Relaxed structures from a DFT study of AlH(acac) adsorbed on Al/Sc-terminated Al3Sc(111)

They can include metastable forms and reference structures, such as a clean host or a free molecule. Learned potentials proposed many of the starting structures, and made any amorphous part.

A slab (Al49C5H8O2Sc16), relaxed in rev-vdW-DF2 with the first 32 atoms held:
80
Lattice="11.5808 0 0 -5.7904 10.0292 0 0 0 25" pbc="T T F"
Sc 0 0 6
Al 2.895 0 6
Sc 5.79 0 6
Al 8.686 0 6
Al -1.448 2.507 6
Al 1.448 2.507 6
Al 4.343 2.507 6
Al 7.238 2.507 6
Sc -2.895 5.015 6
Al 0 5.015 6
Sc 2.895 5.015 6
Al 5.79 5.015 6
Al -4.343 7.522 6
Al -1.448 7.522 6
Al 1.448 7.522 6
Al 4.343 7.522 6
Al 1.448 0.836 8.364
Al 4.343 0.836 8.364
Al 7.238 0.836 8.364
Al 10.133 0.836 8.364
Sc 0 3.343 8.364
Al 2.895 3.343 8.364
Sc 5.79 3.343 8.364
Al 8.686 3.343 8.364
Al -1.448 5.85 8.364
Al 1.448 5.85 8.364
Al 4.343 5.85 8.364
Al 7.238 5.85 8.364
Sc -2.895 8.358 8.364
Al 0 8.358 8.364
Sc 2.895 8.358 8.364
Al 5.79 8.358 8.364
Sc 2.893 1.679 10.72
Sc 8.682 1.676 10.722
Al -2.883 6.702 10.737
Sc -0.001 6.686 10.718
Sc 5.785 6.691 10.707
Al -0.002 1.693 10.778
Al 5.787 1.71 10.771
Al -1.423 4.162 10.769
Al 1.416 4.164 10.775
Al 4.364 4.169 10.766
Al 7.21 4.167 10.764
Al 2.889 6.719 10.764
Al -4.319 9.188 10.78
Al -1.478 9.18 10.769
Al 1.471 9.183 10.768
Al 4.311 9.183 10.781
Sc -0.001 0.002 13.123
Sc 5.787 0.004 13.056
Sc -2.898 5.021 13.057
Sc 2.893 5.021 13.056
Al -4.313 7.505 13.106
Al -1.435 2.546 13.241
Al 1.436 2.532 13.25
Al 5.785 5.005 13.202
Al -1.459 7.535 13.222
Al 1.462 7.544 13.246
Al 4.31 7.528 13.231
Al 2.874 10.007 13.241
Al 2.905 0.004 13.256
Al 4.359 2.53 13.261
Al 7.223 2.52 13.271
Al -0.01 5 13.257
H 11.551 0.047 15.228
Al 6.519 8.612 15.371
H 5.124 4.716 16.344
O 5.641 7.373 16.392
O -3.587 8.658 16.449
H -1.069 7.754 16.508
C 6.287 6.384 16.938
C -3.126 7.568 16.99
C 7.671 6.419 17.177
C 5.461 5.191 17.285
C -1.694 7.617 17.409
H 8.138 5.544 17.625
H 4.556 5.509 17.822
H 6.015 4.453 17.876
H -1.378 6.708 17.933
H -1.527 8.499 18.046

A slab (Al49C5H8O2Sc16), relaxed in rev-vdW-DF2 with the first 32 atoms held:
80
Lattice="11.5808 0 0 -5.7904 10.0292 0 0 0 25" pbc="T T F"
Sc 0 0 6
Al 2.895 0 6
Sc 5.79 0 6
Al 8.686 0 6
Al -1.448 2.507 6
Al 1.448 2.507 6
Al 4.343 2.507 6
Al 7.238 2.507 6
Sc -2.895 5.015 6
Al 0 5.015 6
Sc 2.895 5.015 6
Al 5.79 5.015 6
Al -4.343 7.522 6
Al -1.448 7.522 6
Al 1.448 7.522 6
Al 4.343 7.522 6
Al 1.448 0.836 8.364
Al 4.343 0.836 8.364
Al 7.238 0.836 8.364
Al 10.133 0.836 8.364
Sc 0 3.343 8.364
Al 2.895 3.343 8.364
Sc 5.79 3.343 8.364
Al 8.686 3.343 8.364
Al -1.448 5.85 8.364
Al 1.448 5.85 8.364
Al 4.343 5.85 8.364
Al 7.238 5.85 8.364
Sc -2.895 8.358 8.364
Al 0 8.358 8.364
Sc 2.895 8.358 8.364
Al 5.79 8.358 8.364
Sc 2.887 1.669 10.698
Sc 8.681 1.685 10.719
Al 7.229 4.167 10.729
Al -2.899 6.693 10.726
Sc -0.019 6.686 10.698
Al 4.326 9.213 10.748
Al 0.003 1.71 10.786
Al 5.783 1.707 10.767
Al -1.415 4.161 10.765
Al 1.441 4.172 10.797
Al 4.353 4.16 10.792
Al 2.869 6.692 10.777
Sc 5.762 6.673 10.775
Al -4.336 9.188 10.769
Al -1.491 9.173 10.768
Al 1.477 9.178 10.768
Sc 8.667 5.025 13.045
Sc 0.001 10.025 13.042
Sc 0.017 0.026 13.132
Al -4.254 7.585 13.058
Al 8.668 0.023 13.215
Al 1.438 2.519 13.246
Al 4.358 2.466 13.185
Al 7.214 2.527 13.226
Al -1.434 2.56 13.247
Al -0.029 4.999 13.232
Sc 2.943 5.006 13.183
Al -1.456 7.525 13.239
Al 1.413 7.537 13.159
Al 4.188 7.648 13.201
Al 2.927 0.02 13.268
Al 5.76 4.973 13.271
O 4.536 7.159 15.033
C 4.615 5.703 15.11
Al 6.034 8.213 15.244
H 2.389 5.425 15.259
H 5.62 9.818 15.3
C 3.354 5.192 15.787
C 5.842 5.23 15.813
H 5.907 4.145 15.929
H 3.405 4.11 15.97
C 6.805 5.966 16.463
O 6.845 7.309 16.52
H -2.675 5.632 16.683
H 3.226 5.712 16.752
H 7.898 4.212 17.109
C 7.96 5.306 17.152
H 8.003 5.629 18.204

A slab (Al49C5H8O2Sc16), relaxed in rev-vdW-DF2 with the first 32 atoms held:
80
Lattice="11.5808 0 0 -5.7904 10.0292 0 0 0 25" pbc="T T F"
Sc 0 0 6
Al 2.895 0 6
Sc 5.79 0 6
Al 8.686 0 6
Al -1.448 2.507 6
Al 1.448 2.507 6
Al 4.343 2.507 6
Al 7.238 2.507 6
Sc -2.895 5.015 6
Al 0 5.015 6
Sc 2.895 5.015 6
Al 5.79 5.015 6
Al -4.343 7.522 6
Al -1.448 7.522 6
Al 1.448 7.522 6
Al 4.343 7.522 6
Al 1.448 0.836 8.364
Al 4.343 0.836 8.364
Al 7.238 0.836 8.364
Al 10.133 0.836 8.364
Sc 0 3.343 8.364
Al 2.895 3.343 8.364
Sc 5.79 3.343 8.364
Al 8.686 3.343 8.364
Al -1.448 5.85 8.364
Al 1.448 5.85 8.364
Al 4.343 5.85 8.364
Al 7.238 5.85 8.364
Sc -2.895 8.358 8.364
Al 0 8.358 8.364
Sc 2.895 8.358 8.364
Al 5.79 8.358 8.364
Sc 2.89 1.678 10.72
Sc 8.68 1.672 10.724
Sc -0.003 6.683 10.708
Sc 5.783 6.686 10.719
Al -1.472 9.202 10.739
Al -0.006 1.71 10.776
Al 5.788 1.712 10.777
Al -1.431 4.165 10.774
Al 1.421 4.163 10.763
Al 4.363 4.168 10.767
Al 7.216 4.172 10.776
Al -2.905 6.719 10.781
Al 2.892 6.719 10.768
Al -4.324 9.184 10.765
Al 1.466 9.182 10.763
Al 4.309 9.175 10.773
Sc 5.784 -0.001 13.058
Sc 11.577 0 13.059
Sc 2.888 5.015 13.055
Sc 8.682 5.016 13.117
Al -1.442 7.562 13.114
Al -1.424 2.514 13.241
Al 0.004 4.978 13.221
Al 5.768 4.984 13.229
Al 1.455 7.534 13.202
Al 7.224 7.543 13.247
Al -2.907 10.005 13.215
Al 1.433 2.513 13.262
Al 4.352 2.52 13.258
Al 7.208 2.502 13.255
Al 4.321 7.53 13.266
Al 2.882 10.005 13.266
H 8.655 4.956 15.222
Al -2.033 6.344 15.371
O -0.525 6.203 16.395
H 2.033 7.077 16.358
H 2.511 0.207 16.509
O -2.816 7.594 16.45
C 0.005 7.256 16.946
C -2.106 8.538 16.996
C -0.719 8.434 17.189
C 1.451 7.139 17.297
C -2.866 9.753 17.413
H -0.197 9.276 17.64
H 1.626 6.199 17.841
H 1.812 7.991 17.884
H 3.548 0.445 17.953
H -3.725 9.456 18.033

A slab (Al49C5H8O2Sc16), relaxed in rev-vdW-DF2 with the first 32 atoms held:
80
Lattice="11.5808 0 0 -5.7904 10.0292 0 0 0 25" pbc="T T F"
Sc 0 0 6
Al 2.895 0 6
Sc 5.79 0 6
Al 8.686 0 6
Al -1.448 2.507 6
Al 1.448 2.507 6
Al 4.343 2.507 6
Al 7.238 2.507 6
Sc -2.895 5.015 6
Al 0 5.015 6
Sc 2.895 5.015 6
Al 5.79 5.015 6
Al -4.343 7.522 6
Al -1.448 7.522 6
Al 1.448 7.522 6
Al 4.343 7.522 6
Al 1.448 0.836 8.364
Al 4.343 0.836 8.364
Al 7.238 0.836 8.364
Al 10.133 0.836 8.364
Sc 0 3.343 8.364
Al 2.895 3.343 8.364
Sc 5.79 3.343 8.364
Al 8.686 3.343 8.364
Al -1.448 5.85 8.364
Al 1.448 5.85 8.364
Al 4.343 5.85 8.364
Al 7.238 5.85 8.364
Sc -2.895 8.358 8.364
Al 0 8.358 8.364
Sc 2.895 8.358 8.364
Al 5.79 8.358 8.364
Al -0.015 1.686 10.728
Sc 2.882 1.668 10.69
Al 5.8 1.672 10.732
Sc 0.001 6.691 10.708
Sc 5.789 6.708 10.7
Al -4.343 9.185 10.727
Sc 8.682 1.679 10.752
Al -1.421 4.17 10.768
Al 1.423 4.157 10.83
Al 4.352 4.175 10.792
Al 7.202 4.17 10.774
Al -2.894 6.735 10.767
Al 2.89 6.709 10.796
Al -1.463 9.182 10.778
Al 1.46 9.183 10.793
Al 4.291 9.174 10.775
Sc -0.001 0.005 13.029
Sc -2.884 5.027 13.048
Al 4.418 2.517 13.094
Al -2.91 9.971 13.085
Sc 5.78 0.025 13.158
Al -0.021 5.029 13.204
Sc 2.91 5.013 13.168
Al 5.838 5.043 13.165
Al -4.316 7.553 13.241
Al 1.414 2.445 13.292
Al -1.398 2.535 13.275
Al 7.219 2.556 13.28
Al -1.456 7.522 13.262
Al 4.345 7.546 13.276
Al 1.467 7.553 13.271
Al 2.906 10.006 13.273
O 2.952 3.145 14.244
H 5.714 0.152 15.302
Al 4.165 0.766 15.352
C 3.3 2.599 15.746
H 4.815 4.163 15.898
C 2.046 2.116 16.35
C 3.919 3.797 16.426
O -2.815 9.974 16.433
H 3.198 4.632 16.52
C 1.966 0.789 16.695
H 1.252 2.81 16.652
H -5.402 9.387 16.718
C 0.783 0.165 17.359
H 4.227 3.511 17.444
H -0.011 0.898 17.548
H -4.706 9.725 18.308
